Relaxed surfaces of La3InN (Cmcm)

Miller indices refer to the conventional cell with roughly a = 3.8 Å, b = 13.7 Å, c = 10.3 Å. A slab's termination, or an adsorbate's site, needn't be the most stable one. Unless it was free, the lattice is the bulk crystal's, which may come from another functional.

A (011) slab (6 In, 18 La and 6 N atoms, net moment 3.2 μB), relaxed in r2SCAN:
30
Lattice="3.8009 0 0 0 17.2633 0 0 0 27.5401" pbc="T T F"
La 0 16.01 8.116
La 1.9 12.992 8.411
La 0 3.745 8.812
N 1.9 5.144 9.531
In 1.9 1.037 9.619
In 1.9 9.76 9.631
N 0 14.067 9.615
La 0 6.87 10.019
La 1.9 15.069 11.127
La 0 12.041 11.417
La 1.9 4.089 11.969
La 0 1.003 12.457
La 1.9 9.193 12.961
In 0 6.402 13.565
N 1.9 2.092 13.77
N 0 10.724 13.77
In 0 15.045 13.975
La 1.9 12.254 14.579
La 0 3.181 15.083
La 1.9 0.095 15.572
La 0 9.406 16.123
La 1.9 6.378 16.413
La 0 14.578 17.522
In 1.9 3.147 17.921
N 0 7.381 17.925
In 1.9 11.688 17.909
N 1.9 16.303 18.009
La 0 0.439 18.728
La 1.9 8.455 19.129
La 0 5.437 19.424

A (132) slab (10 In, 30 La and 10 N atoms, net moment 4 μB), relaxed in r2SCAN:
50
Lattice="8.8762 0 0 -3.9934 12.1179 0 0 0 27.8065" pbc="T T F"
La 0.587 2.65 7.927
La 4.296 10.432 8.116
In 3.734 1.962 8.39
N 0.328 4.652 9.025
La 2.645 5.421 9.005
La 6.346 4.124 9.054
La 0.097 10.7 9.079
In 5.293 7.528 9.281
N 2.499 10.707 9.282
La -0.37 7.071 9.743
La 6.89 0.855 10.35
In 1.501 0.572 10.401
La 2.537 9.025 11.016
N 0.048 9.345 11.09
La 0.038 3.744 11.326
N 6.427 3.331 11.354
La 3.961 2.769 11.544
La -2.459 9.556 11.745
In 2.479 5.799 12.332
La 5.96 5.829 12.286
La 0.345 11.57 12.795
La -0.089 7.734 13.332
In 3.743 11.297 13.257
La 6.475 2.451 13.801
N 3.993 1.857 13.903
N -2.441 7.916 13.903
La 1.511 1.263 14.005
In 0.251 4.535 14.55
La 4.082 8.098 14.474
La 3.648 4.262 15.012
La -1.967 10.003 15.52
In 1.515 10.033 15.474
La 6.452 6.276 16.062
La 4.025 0.945 16.263
N 1.559 0.383 16.452
La 3.955 12.088 16.481
N 3.945 6.487 16.717
La 1.457 6.806 16.79
In 6.486 3.142 17.406
La 1.097 2.858 17.457
La 4.363 8.761 18.064
N 1.494 5.125 18.524
In -1.3 8.304 18.525
La 3.896 5.132 18.727
La 1.349 10.411 18.802
N 3.665 11.18 18.782
La -2.353 11.707 18.753
In 4.253 1.752 19.417
La -0.303 5.4 19.691
La 7.4 1.064 19.88
